Relaxed structures from a DFT study of these cases:
- an O vacancy with added H near the interface of nitrided SiO2 on the polar faces of 4H-SiC
- an O vacancy near the interface of nitrided SiO2 on the polar faces of 4H-SiC

They can include metastable forms and reference structures, such as a clean host or a free molecule. Learned potentials proposed many of the starting structures, and made any amorphous part.

A periodic cell (C83H4N13O61Si122, charge -1), relaxed in r2SCAN:
283
Lattice="11.0972 0 0 -0.4268 11.089 0 -0.4669 -0.38 26.8402" pbc="T T T"
C 7.989 0.703 0.544
C 2.031 2.059 0.711
C 3.289 7.289 0.693
C 0.212 7.947 0.684
C 10.133 2.939 0.795
C 6.342 6.515 0.753
N 5.008 1.377 0.921
C 1.219 5.058 0.862
N 8.377 8.786 0.883
N 5.408 9.566 0.863
N 2.452 10.249 0.938
N 10.546 10.97 0.894
N 7.097 3.607 0.967
N 4.196 4.284 0.968
N 9.253 5.823 1.001
Si 9.732 1.135 1.31
Si 5.03 7.853 1.282
Si 1.997 8.551 1.333
Si 10.049 9.288 1.296
Si 7.106 10.007 1.256
Si 1.579 0.324 1.361
Si 6.683 1.903 1.353
Si 3.761 2.588 1.364
Si 0.767 3.332 1.426
Si 8.779 4.135 1.432
Si 5.845 4.776 1.436
Si 2.947 5.514 1.427
Si 8.051 7.075 1.403
Si 4.142 10.758 1.363
Si -0.156 6.249 1.466
C 1.58 0.378 3.247
C 9.686 1.133 3.211
C 6.712 1.856 3.24
C 4.996 7.772 3.195
C 1.995 8.497 3.226
C 10.128 9.238 3.206
C 7.131 10.029 3.182
C 4.144 10.733 3.246
C 3.715 2.591 3.256
C 0.748 3.333 3.289
C 8.833 4.087 3.295
C 5.858 4.828 3.299
C 2.885 5.563 3.291
C -0.117 6.287 3.313
C 7.982 7.056 3.275
Si 8.839 10.487 3.847
Si 6.279 0.14 3.88
Si 3.289 0.869 3.893
Si 0.302 1.604 3.887
Si 8.409 2.352 3.892
Si 5.429 3.089 3.901
Si 2.455 3.828 3.914
Si 10.549 4.561 3.924
Si 7.559 5.328 3.923
Si 4.586 6.062 3.906
Si 1.594 6.786 3.908
Si 9.692 7.538 3.906
Si 6.702 8.297 3.861
Si 3.712 9.006 3.865
Si 0.724 9.738 3.874
C 8.838 10.48 5.75
C 6.278 0.138 5.777
C 3.291 0.873 5.783
C 0.301 1.607 5.774
C 8.414 2.35 5.78
C 5.434 3.092 5.786
C 2.449 3.834 5.793
C 10.55 4.568 5.798
C 7.559 5.324 5.799
C 4.582 6.062 5.79
C 1.59 6.79 5.793
C 9.69 7.537 5.788
C 6.697 8.283 5.765
C 3.713 9.003 5.768
C 0.729 9.736 5.768
Si 1.582 0.371 6.4
Si 9.691 1.11 6.398
Si 6.709 1.859 6.42
Si 3.729 2.6 6.413
Si 0.736 3.334 6.412
Si 8.835 4.083 6.411
Si 5.854 4.822 6.425
Si 2.877 5.562 6.417
Si -0.125 6.304 6.411
Si 7.98 7.05 6.418
Si 4.996 7.784 6.418
Si 2.009 8.513 6.421
Si 10.119 9.259 6.412
Si 7.13 10 6.408
Si 4.143 10.729 6.413
C 1.584 0.367 8.275
C 9.69 1.105 8.271
C 6.708 1.862 8.304
C 3.734 2.604 8.286
C 0.736 3.337 8.286
C 8.829 4.088 8.277
C 5.85 4.82 8.307
C 2.879 5.562 8.291
C -0.13 6.31 8.28
C 7.981 7.047 8.303
C 4.994 7.778 8.305
C 2.007 8.512 8.313
C 10.12 9.262 8.3
C 7.128 9.998 8.298
C 4.14 10.727 8.303
Si -0.117 -0.102 8.944
Si 7.989 0.633 8.947
Si 4.999 1.368 8.945
Si 2.036 2.08 8.892
Si 10.092 2.836 8.879
Si 7.134 3.591 8.947
Si 1.164 5.095 8.894
Si 9.27 5.807 8.933
Si 6.274 6.546 8.945
Si 8.413 8.774 8.941
Si 5.422 9.497 8.947
Si 4.146 4.327 8.952
Si 3.288 7.28 8.956
Si 0.292 8.024 8.952
Si 2.429 10.237 8.954
C 2.045 2.071 10.749
C 10.085 2.835 10.722
C -0.112 -0.091 10.84
C 7.99 0.637 10.838
C 4.994 1.369 10.828
C 7.14 3.596 10.834
C 1.165 5.106 10.751
C 9.274 5.806 10.817
C 6.277 6.545 10.836
C 8.415 8.782 10.828
C 5.414 9.486 10.841
C 4.148 4.33 10.855
C 3.278 7.271 10.858
C 0.281 8.021 10.854
C 2.422 10.231 10.858
Si 0.728 3.332 11.162
Si 7.998 7.046 11.433
Si 1.586 0.397 11.508
Si 9.7 1.157 11.49
Si 6.71 1.876 11.482
Si 3.708 2.6 11.47
Si 8.868 4.061 11.465
Si 5.871 4.817 11.485
Si 2.844 5.54 11.494
Si -0.125 6.278 11.489
Si 4.986 7.752 11.49
Si 1.983 8.499 11.488
Si 10.119 9.288 11.479
Si 7.122 10.006 11.457
Si 4.138 10.732 11.46
C 0.731 3.326 12.884
C 6.669 1.875 13.324
C 8.909 4.066 13.337
C 8.003 7.057 13.294
C 7.112 10.011 13.338
C 4.133 10.711 13.341
C 9.726 1.176 13.373
C 3.686 2.619 13.377
C 5.91 4.826 13.396
C 2.825 5.504 13.431
C -0.124 6.261 13.44
C 4.966 7.719 13.409
C 1.969 8.489 13.373
C 10.112 9.316 13.384
C 1.597 0.421 13.495
Si 6.26 0.171 13.932
Si 0.339 1.834 13.911
Si 2.204 3.734 13.899
Si -0.398 4.383 13.89
Si 7.682 5.317 13.92
Si 6.702 8.257 13.944
Si 3.686 8.989 13.924
Si 3.339 0.893 14.007
Si 5.439 3.11 13.99
Si 9.678 7.589 13.952
Si 8.804 10.577 13.953
Si 4.558 5.953 14.052
Si 1.567 6.736 14.078
Si 0.715 9.753 14.065
Si 8.398 2.382 14.225
C 0.723 3.308 15.201
H 6.708 8.226 15.422
O 7.937 5.477 15.545
O 3.649 0.986 15.632
O 3.49 8.941 15.553
O 8.564 10.658 15.59
N 6.246 0.297 15.682
O 4.558 5.662 15.697
N 9.51 7.78 15.672
N 5.401 3.083 15.76
N 0.737 9.441 15.824
N 1.631 6.806 15.867
Si 5.091 1.441 16.291
H 0.706 3.286 16.29
Si 2.133 8.448 16.292
Si 8.98 6.33 16.431
Si 7.214 10.831 16.517
Si 5.034 4.478 16.726
O 10.349 5.456 16.724
Si -0.624 8.789 16.696
H 6.99 9.507 17.104
Si 0.605 6.27 17.174
O 6.122 5.182 17.722
O 0.034 7.702 17.73
O 7.816 0.786 17.755
O 3.94 3.918 17.836
O 8.222 6.79 17.761
O 2.597 8.445 17.826
O 9.758 9.697 17.844
O 4.915 1.488 17.914
Si 6.879 6.352 18.529
O 1.161 5.669 18.606
Si 4.02 2.575 18.746
O 5.965 7.679 18.741
O 0.304 0.655 18.829
O 2.533 1.995 18.988
Si 10.015 10.491 19.221
Si 7.615 0.401 19.305
Si 2.474 8.858 19.365
O 2.094 10.429 19.407
O 6.027 10.349 19.472
Si 1.736 0.747 19.581
O 9.022 -0.188 19.81
Si 5.536 8.825 19.803
O 7.444 5.798 19.936
Si 0.685 6.387 20.017
O 3.942 8.759 20.023
O 7.426 1.777 20.13
O 10.145 6.232 20.123
O 1.431 7.846 20.099
O 4.651 2.796 20.215
O -0.38 9.816 20.563
Si 8.81 5.538 20.759
O 8.946 3.913 20.912
O 1.412 0.873 21.183
O 6.203 8.398 21.21
Si 7.928 2.725 21.352
O 1.195 5.656 21.382
Si 5.139 2.616 21.737
Si 0.207 10.676 21.829
O 6.554 3.391 21.922
O 5.455 1.075 22.16
O 8.57 6.183 22.215
O 7.599 10.404 22.162
O 8.648 1.827 22.499
Si 6.604 9.197 22.539
O 3.986 3.113 22.744
O 10.524 0.036 22.785
O 1.262 9.906 22.794
Si 8.966 0.318 22.999
Si 1.294 5.783 22.984
O 5.316 9.82 23.284
O 2.344 6.924 23.438
Si 5.282 0.25 23.541
O 1.835 4.374 23.536
Si 7.731 6.619 23.502
O 7.339 8.174 23.51
O 6.4 5.709 23.66
O -0.097 6.123 23.725
O 3.717 0.235 23.859
Si 3.186 3.659 24.026
Si 2.039 10.36 24.149
O 8.607 0.008 24.566
O 4.59 7.316 24.681
O 6.132 0.888 24.787
O 4.202 4.678 24.768
Si 5.297 5.861 24.822
O 8.639 6.512 24.815
Si 2.993 7.525 24.783
O 2.582 9.063 24.92
O 1.51 0.129 25.122
O 2.647 2.535 25.059
Si 10.134 6.044 25.092
O -0.052 2.15 25.203
O 8.274 2.368 25.344
Si 7.598 0.87 25.514
O 9.998 4.461 25.456
Si 1.427 1.651 25.678
Si 9.74 2.906 25.82
O 2.531 6.704 26.113
O -0.282 7.143 26.111
O 6.128 5.864 26.201
H 0.798 4.683 26.612

A periodic cell (C83H4N13O61Si122, net moment 1 μB), relaxed in r2SCAN:
283
Lattice="11.0972 0 0 -0.4268 11.089 0 -0.4669 -0.38 26.8402" pbc="T T T"
C 7.988 0.702 0.545
C 2.03 2.059 0.713
C 3.289 7.289 0.694
C 0.211 7.947 0.685
C 10.132 2.938 0.797
C 6.343 6.515 0.754
N 5.007 1.377 0.924
C 1.218 5.058 0.864
N 8.377 8.786 0.886
N 5.407 9.566 0.866
N 2.452 10.249 0.94
N 10.546 10.97 0.896
N 7.097 3.607 0.97
N 4.195 4.284 0.971
N 9.252 5.823 1.005
Si 9.731 1.135 1.308
Si 5.029 7.853 1.28
Si 1.996 8.551 1.332
Si 10.048 9.288 1.294
Si 7.106 10.007 1.253
Si 1.579 0.324 1.36
Si 6.682 1.902 1.351
Si 3.76 2.588 1.362
Si 0.766 3.331 1.425
Si 8.779 4.135 1.43
Si 5.844 4.776 1.435
Si 2.947 5.514 1.426
Si 8.051 7.075 1.402
Si 4.141 10.758 1.361
Si -0.156 6.249 1.465
C 1.579 0.378 3.249
C 9.685 1.133 3.213
C 6.711 1.856 3.242
C 4.995 7.772 3.197
C 1.994 8.497 3.228
C 10.127 9.239 3.209
C 7.13 10.028 3.184
C 4.144 10.733 3.248
C 3.714 2.591 3.258
C 0.747 3.333 3.292
C 8.833 4.087 3.297
C 5.857 4.827 3.301
C 2.884 5.563 3.293
C -0.118 6.287 3.316
C 7.982 7.056 3.277
Si 8.839 10.486 3.845
Si 6.278 0.14 3.877
Si 3.288 0.869 3.891
Si 0.301 1.604 3.884
Si 8.408 2.352 3.889
Si 5.428 3.089 3.898
Si 2.455 3.828 3.912
Si 10.549 4.56 3.921
Si 7.558 5.328 3.92
Si 4.585 6.062 3.904
Si 1.593 6.786 3.906
Si 9.692 7.538 3.904
Si 6.701 8.297 3.858
Si 3.712 9.005 3.862
Si 0.723 9.738 3.872
C 6.277 0.137 5.779
C 3.291 0.873 5.786
C 0.301 1.607 5.777
C 8.413 2.35 5.782
C 5.433 3.092 5.788
C 2.448 3.833 5.796
C 10.55 4.568 5.801
C 7.559 5.324 5.801
C 4.581 6.062 5.792
C 1.589 6.79 5.796
C 9.69 7.537 5.791
C 6.696 8.282 5.767
C 3.712 9.003 5.771
C 0.728 9.736 5.771
C 8.837 10.48 5.753
Si 1.581 0.37 6.397
Si 9.69 1.109 6.393
Si 6.708 1.859 6.414
Si 3.728 2.6 6.41
Si 0.736 3.334 6.407
Si 8.834 4.083 6.405
Si 5.853 4.823 6.419
Si 2.877 5.562 6.413
Si -0.126 6.304 6.407
Si 7.979 7.05 6.414
Si 4.995 7.784 6.414
Si 2.009 8.513 6.418
Si 10.118 9.258 6.409
Si 7.129 9.999 6.403
Si 4.142 10.729 6.409
C 1.583 0.367 8.279
C 9.69 1.105 8.274
C 6.707 1.862 8.306
C 3.733 2.604 8.289
C 0.736 3.337 8.29
C 8.828 4.088 8.279
C 5.849 4.821 8.308
C 2.878 5.562 8.293
C -0.131 6.31 8.284
C 7.981 7.046 8.307
C 4.993 7.778 8.307
C 2.006 8.512 8.317
C 10.12 9.262 8.304
C 7.127 9.996 8.3
C 4.139 10.728 8.308
Si -0.117 -0.103 8.937
Si 7.987 0.63 8.935
Si 4.997 1.367 8.938
Si 2.035 2.08 8.889
Si 10.094 2.837 8.87
Si 7.131 3.592 8.936
Si 4.145 4.328 8.947
Si 1.164 5.095 8.891
Si 9.269 5.807 8.927
Si 6.273 6.547 8.941
Si 0.292 8.024 8.949
Si 8.413 8.773 8.937
Si 5.42 9.496 8.943
Si 3.287 7.28 8.953
Si 2.429 10.236 8.951
C 10.086 2.836 10.722
C -0.111 -0.092 10.846
C 7.989 0.635 10.838
C 4.991 1.368 10.834
C 2.045 2.071 10.752
C 7.138 3.596 10.833
C 1.164 5.107 10.754
C 9.274 5.805 10.825
C 6.275 6.545 10.838
C 8.415 8.781 10.831
C 5.412 9.485 10.844
C 4.147 4.331 10.857
C 3.277 7.272 10.86
C 0.279 8.021 10.859
C 2.42 10.231 10.863
Si 0.732 3.335 11.16
Si 6.7 1.872 11.448
Si 8.867 4.069 11.435
Si 7.993 7.047 11.431
Si 1.59 0.398 11.507
Si 9.706 1.149 11.455
Si 3.706 2.604 11.467
Si 5.866 4.822 11.48
Si 2.844 5.543 11.492
Si -0.122 6.28 11.488
Si 4.983 7.751 11.488
Si 1.983 8.498 11.489
Si 10.118 9.284 11.48
Si 7.119 9.999 11.453
Si 4.136 10.728 11.46
C 0.732 3.328 12.885
C 6.668 1.873 13.323
C 8.906 4.066 13.343
C 8.003 7.056 13.296
C 7.11 10.005 13.34
C 4.133 10.713 13.345
C 9.727 1.171 13.371
C 3.69 2.619 13.38
C 5.908 4.829 13.396
C 2.823 5.506 13.432
C -0.127 6.259 13.447
C 4.962 7.719 13.411
C 1.966 8.489 13.376
C 10.11 9.319 13.39
C 1.595 0.422 13.503
Si 6.255 0.15 13.942
Si 0.361 1.841 13.918
Si 8.391 2.368 13.945
Si 2.211 3.74 13.898
Si -0.378 4.389 13.902
Si 7.667 5.332 13.925
Si 6.696 8.25 13.947
Si 3.682 8.987 13.93
Si 3.34 0.894 14.015
Si 5.427 3.125 13.999
Si 9.677 7.59 13.96
Si 8.796 10.558 13.961
Si 4.553 5.957 14.056
Si 1.567 6.739 14.089
Si 0.717 9.75 14.076
C 0.732 3.309 15.208
H 6.707 8.218 15.425
O 7.957 5.454 15.544
O 3.658 0.996 15.637
O 3.49 8.946 15.557
O 8.551 10.716 15.588
N 6.261 0.314 15.682
O 4.557 5.655 15.697
N 9.503 7.786 15.676
N 5.436 3.086 15.763
N 0.738 9.439 15.828
N 1.634 6.806 15.872
Si 5.097 1.447 16.303
H 0.721 3.289 16.297
Si 2.137 8.448 16.305
Si 8.985 6.332 16.439
Si 7.205 10.809 16.536
Si 5.038 4.481 16.736
O 10.355 5.457 16.717
Si -0.621 8.788 16.706
H 6.989 9.476 17.092
Si 0.611 6.269 17.187
O 6.129 5.184 17.721
O 0.032 7.699 17.733
O 7.811 0.777 17.756
O 3.94 3.91 17.827
O 8.218 6.791 17.758
O 2.6 8.439 17.833
O 9.751 9.701 17.838
O 4.925 1.493 17.919
Si 6.88 6.355 18.541
O 1.164 5.666 18.611
O 5.965 7.681 18.74
O 0.308 0.649 18.817
Si 4.02 2.575 18.756
O 2.535 1.988 18.978
Si 10.018 10.49 19.223
Si 7.613 0.402 19.318
Si 2.476 8.855 19.376
O 2.097 10.426 19.403
O 6.028 10.347 19.464
Si 1.737 0.742 19.58
O 9.024 -0.186 19.806
Si 5.538 8.824 19.811
O 7.449 5.798 19.939
Si 0.687 6.381 20.031
O 3.944 8.757 20.029
O 7.428 1.784 20.128
O 10.147 6.228 20.123
O 1.43 7.842 20.101
O 4.649 2.804 20.219
O -0.376 9.815 20.559
Si 8.814 5.538 20.769
O 8.946 3.914 20.914
O 1.409 0.873 21.177
O 6.212 8.398 21.211
Si 7.927 2.729 21.359
O 1.198 5.65 21.39
Si 5.137 2.621 21.745
Si 0.207 10.676 21.831
O 6.552 3.397 21.921
O 5.454 1.079 22.16
O 8.571 6.189 22.22
O 7.597 10.408 22.157
O 8.645 1.827 22.5
Si 6.606 9.199 22.543
O 3.983 3.118 22.746
O 10.522 0.037 22.78
O 1.264 9.906 22.792
Si 8.965 0.319 23
Si 1.296 5.781 22.994
O 5.313 9.821 23.279
O 2.347 6.923 23.441
Si 5.28 0.251 23.541
O 1.833 4.373 23.548
Si 7.732 6.623 23.509
O 7.342 8.179 23.514
O 6.401 5.713 23.662
O -0.098 6.125 23.727
O 3.715 0.236 23.857
Si 3.187 3.66 24.034
Si 2.039 10.36 24.15
O 8.606 0.006 24.566
O 4.591 7.318 24.689
O 6.131 0.887 24.787
O 4.204 4.678 24.774
Si 5.299 5.862 24.824
O 8.639 6.515 24.82
Si 2.994 7.526 24.785
O 2.582 9.063 24.922
O 1.509 0.128 25.122
O 2.651 2.533 25.065
Si 10.134 6.044 25.094
O -0.052 2.15 25.204
O 8.274 2.367 25.345
Si 7.597 0.869 25.513
O 9.997 4.462 25.459
Si 1.427 1.65 25.678
Si 9.739 2.906 25.819
O 2.529 6.705 26.116
O -0.281 7.143 26.115
O 6.131 5.863 26.204
H 0.797 4.683 26.614

A periodic cell (C83H4N13O61Si122, charge +1), relaxed in r2SCAN:
283
Lattice="11.0972 0 0 -0.4268 11.089 0 -0.4669 -0.38 26.8402" pbc="T T T"
C 7.987 0.702 0.545
C 2.028 2.058 0.714
C 3.288 7.289 0.693
C 0.211 7.947 0.685
C 10.131 2.938 0.797
C 6.343 6.514 0.754
N 5.006 1.377 0.925
C 1.217 5.057 0.866
N 8.376 8.786 0.888
N 5.407 9.566 0.867
N 2.451 10.249 0.943
N 10.544 10.97 0.898
N 7.096 3.607 0.972
N 4.195 4.283 0.974
N 9.252 5.823 1.008
Si 7.105 10.008 1.249
Si 9.73 1.135 1.305
Si 6.682 1.901 1.348
Si 5.029 7.852 1.276
Si 1.995 8.55 1.329
Si 10.048 9.288 1.291
Si 1.578 0.324 1.357
Si 3.758 2.587 1.359
Si 0.766 3.33 1.423
Si 8.779 4.134 1.427
Si 5.843 4.776 1.432
Si 2.946 5.514 1.423
Si 8.05 7.075 1.4
Si 4.14 10.757 1.358
Si -0.156 6.249 1.463
C 9.684 1.133 3.214
C 6.71 1.856 3.244
C 4.994 7.772 3.197
C 1.993 8.497 3.23
C 10.127 9.238 3.21
C 7.13 10.028 3.185
C 4.143 10.732 3.25
C 1.579 0.377 3.251
C 3.713 2.591 3.26
C 0.747 3.333 3.293
C 8.832 4.087 3.299
C 5.857 4.827 3.302
C 2.883 5.563 3.295
C -0.118 6.286 3.318
C 7.981 7.056 3.279
Si 8.838 10.486 3.84
Si 6.277 0.139 3.873
Si 3.287 0.869 3.887
Si 0.301 1.604 3.881
Si 8.408 2.352 3.884
Si 5.427 3.088 3.894
Si 2.454 3.828 3.909
Si 10.548 4.56 3.918
Si 7.558 5.327 3.916
Si 4.584 6.062 3.9
Si 1.592 6.786 3.903
Si 9.691 7.538 3.9
Si 6.7 8.297 3.854
Si 3.711 9.005 3.858
Si 0.722 9.738 3.869
C 6.275 0.136 5.781
C 3.29 0.872 5.788
C 0.3 1.607 5.779
C 8.412 2.35 5.784
C 5.432 3.092 5.789
C 2.448 3.833 5.798
C 10.549 4.568 5.803
C 7.558 5.323 5.802
C 4.58 6.062 5.793
C 1.588 6.79 5.798
C 9.689 7.537 5.793
C 6.695 8.281 5.769
C 3.711 9.003 5.773
C 0.727 9.736 5.773
C 8.836 10.479 5.754
Si 1.581 0.37 6.392
Si 9.69 1.109 6.385
Si 6.706 1.858 6.406
Si 3.727 2.599 6.404
Si 0.737 3.334 6.402
Si 8.834 4.083 6.397
Si 5.851 4.824 6.412
Si 2.876 5.563 6.408
Si -0.127 6.304 6.403
Si 7.979 7.05 6.408
Si 4.994 7.783 6.409
Si 2.008 8.513 6.414
Si 10.118 9.258 6.403
Si 7.128 9.997 6.396
Si 4.14 10.728 6.404
C 1.583 0.367 8.282
C 9.69 1.105 8.276
C 6.705 1.861 8.307
C 3.732 2.604 8.292
C 0.737 3.337 8.292
C 8.828 4.089 8.28
C 5.847 4.822 8.309
C 2.877 5.563 8.294
C -0.132 6.31 8.287
C 7.98 7.046 8.31
C 4.991 7.778 8.308
C 2.005 8.512 8.32
C 10.119 9.262 8.307
C 7.126 9.994 8.3
C 4.138 10.727 8.311
Si -0.116 -0.105 8.927
Si 7.986 0.626 8.919
Si 4.994 1.366 8.929
Si 2.035 2.08 8.886
Si 10.097 2.839 8.857
Si 7.128 3.594 8.92
Si 4.143 4.329 8.942
Si 1.164 5.096 8.887
Si 9.269 5.809 8.918
Si 6.271 6.548 8.936
Si 3.286 7.28 8.95
Si 0.292 8.023 8.947
Si 8.412 8.773 8.933
Si 5.418 9.494 8.939
Si 2.427 10.235 8.949
C 10.089 2.837 10.72
C 7.987 0.632 10.834
C 4.986 1.366 10.84
C 2.045 2.071 10.756
C 7.135 3.596 10.83
C 1.163 5.108 10.756
C 9.274 5.809 10.832
C 6.274 6.545 10.839
C 8.414 8.78 10.834
C 5.411 9.485 10.846
C -0.108 -0.096 10.852
C 4.146 4.331 10.858
C 3.275 7.273 10.862
C 0.277 8.021 10.864
C 2.418 10.231 10.867
Si 0.738 3.339 11.159
Si 9.712 1.141 11.408
Si 6.69 1.867 11.406
Si 8.866 4.078 11.392
Si 7.987 7.05 11.432
Si 7.115 9.99 11.45
Si 1.595 0.399 11.51
Si 3.703 2.609 11.468
Si 5.859 4.827 11.476
Si 2.843 5.546 11.49
Si -0.117 6.281 11.492
Si 4.979 7.75 11.488
Si 1.982 8.498 11.491
Si 10.116 9.278 11.483
Si 4.132 10.721 11.462
C 0.735 3.33 12.888
C 6.671 1.871 13.337
C 8.002 7.055 13.298
C 7.107 9.999 13.342
C 4.132 10.715 13.349
C 9.729 1.169 13.387
C 3.696 2.619 13.384
C 8.906 4.064 13.369
C 5.906 4.832 13.396
C 2.822 5.509 13.434
C 4.959 7.719 13.413
C 1.963 8.491 13.379
C 10.107 9.322 13.395
C 1.593 0.423 13.511
C -0.13 6.256 13.455
Si 8.394 2.36 13.624
Si 0.385 1.852 13.929
Si 2.221 3.747 13.899
Si -0.352 4.394 13.92
Si 7.649 5.346 13.934
Si 3.678 8.985 13.937
Si 6.252 0.126 13.956
Si 3.341 0.895 14.025
Si 5.418 3.143 14.014
Si 9.676 7.59 13.97
Si 6.69 8.243 13.953
Si 8.784 10.539 13.971
Si 4.546 5.962 14.062
Si 1.568 6.742 14.1
Si 0.717 9.748 14.087
C 0.744 3.311 15.216
H 6.705 8.215 15.43
O 7.975 5.442 15.542
O 3.66 1.003 15.642
O 3.489 8.951 15.561
O 8.542 10.753 15.588
N 6.265 0.322 15.685
O 4.556 5.649 15.696
N 9.497 7.791 15.679
N 5.454 3.087 15.767
N 0.737 9.438 15.833
N 1.637 6.807 15.877
Si 5.097 1.45 16.317
H 0.738 3.29 16.305
Si 2.139 8.45 16.317
Si 8.99 6.334 16.448
Si 7.201 10.804 16.553
Si 5.04 4.485 16.749
O 10.363 5.458 16.707
Si -0.622 8.79 16.716
H 6.991 9.461 17.083
Si 0.617 6.268 17.198
O 6.135 5.188 17.719
O 0.029 7.698 17.735
O 7.804 0.779 17.761
O 3.939 3.906 17.824
O 8.217 6.79 17.758
O 2.6 8.439 17.841
O 9.742 9.705 17.835
O 4.93 1.498 17.927
O 1.166 5.664 18.616
Si 6.881 6.358 18.553
O 5.968 7.683 18.74
O 0.315 0.643 18.808
Si 4.019 2.577 18.769
O 2.536 1.986 18.977
Si 10.02 10.492 19.227
Si 7.612 0.406 19.332
Si 2.478 8.855 19.389
O 2.103 10.426 19.406
O 6.03 10.345 19.46
Si 1.739 0.74 19.585
O 9.027 -0.18 19.804
Si 5.541 8.823 19.819
O 7.454 5.794 19.941
Si 0.689 6.376 20.044
O 3.948 8.753 20.034
O 7.428 1.791 20.13
O 10.149 6.224 20.123
O 1.429 7.839 20.103
O 4.652 2.814 20.224
O -0.374 9.814 20.556
Si 8.818 5.538 20.779
O 8.949 3.914 20.921
O 1.405 0.873 21.177
O 6.221 8.396 21.212
Si 7.928 2.731 21.369
O 1.202 5.644 21.396
Si 5.138 2.626 21.755
Si 0.207 10.674 21.835
O 6.553 3.401 21.927
O 5.453 1.083 22.159
O 8.572 6.198 22.222
O 7.597 10.409 22.155
O 8.646 1.825 22.504
Si 6.607 9.2 22.547
O 3.98 3.122 22.75
O 10.521 0.033 22.78
O 1.266 9.905 22.791
Si 8.965 0.316 23.003
Si 1.298 5.779 23.003
O 5.31 9.821 23.273
O 2.35 6.923 23.443
Si 5.278 0.251 23.54
Si 7.731 6.627 23.514
O 7.342 8.183 23.521
O 1.831 4.372 23.56
O 6.401 5.715 23.663
O -0.099 6.127 23.728
O 3.713 0.238 23.855
Si 3.187 3.661 24.042
Si 2.039 10.359 24.151
O 8.605 0.003 24.568
O 4.593 7.318 24.698
O 6.129 0.885 24.787
O 4.206 4.678 24.781
Si 5.3 5.862 24.827
O 8.638 6.515 24.825
Si 2.996 7.526 24.787
O 2.583 9.063 24.925
O 1.508 0.126 25.124
O 2.654 2.53 25.072
Si 10.134 6.045 25.095
O -0.052 2.149 25.205
O 8.273 2.366 25.346
Si 7.596 0.869 25.511
O 9.998 4.463 25.463
Si 1.427 1.648 25.676
Si 9.739 2.906 25.816
O 2.526 6.705 26.117
O -0.281 7.142 26.118
O 6.136 5.86 26.206
H 0.795 4.682 26.616
